Relaxed crystal structures

CaMoO3 (Pnma), relaxed in HSE06:
{"group": "Pnma", "cell": {"a": 5.652, "b": 7.678, "c": 5.45}, "sites": [["Ca", "4c", 0.0512, 0.25, 0.4845], ["Mo", "4a", 0, 0, 0], ["O", "4c", 0.4746, 0.25, 0.5869], ["O", "8d", 0.2049, 0.5466, 0.7016]]}

Sr2MoO4 (Cmce), no spin, relaxed in r2SCAN+U:
{"group": "Cmce", "cell": {"a": 13.026, "b": 5.507, "c": 5.513}, "sites": [["Sr", "8d", 0.3495, 0, 0], ["Mo", "4a", 0, 0, 0], ["O", "8d", 0.1638, 0, 0], ["O", "8f", 0, 0.2401, 0.2471]]}

Eu2MoO4 (Pbca), relaxed in r2SCAN+U:
{"group": "Pbca", "cell": {"a": 5.683, "b": 5.827, "c": 12.166}, "sites": [["Eu", "8c", 0.009, 0.0534, 0.353], ["Mo", "4a", 0, 0, 0], ["O", "8c", 0.2033, 0.294, 0.0313], ["O", "8c", 0.9146, 0.964, 0.1714]]}

Sr2MoO4 (P21/c), relaxed in r2SCAN+U:
{"group": "P2_1/c", "cell": {"a": 3.371, "b": 6.02, "c": 9.958, "beta": 90.25}, "sites": [["Sr", "4e", 0.498, 0.0725, 0.3207], ["Mo", "2a", 0, 0, 0], ["O", "4e", 0.0019, 0.6285, 0.6854], ["O", "4e", 0.478, 0.2056, 0.0478]]}
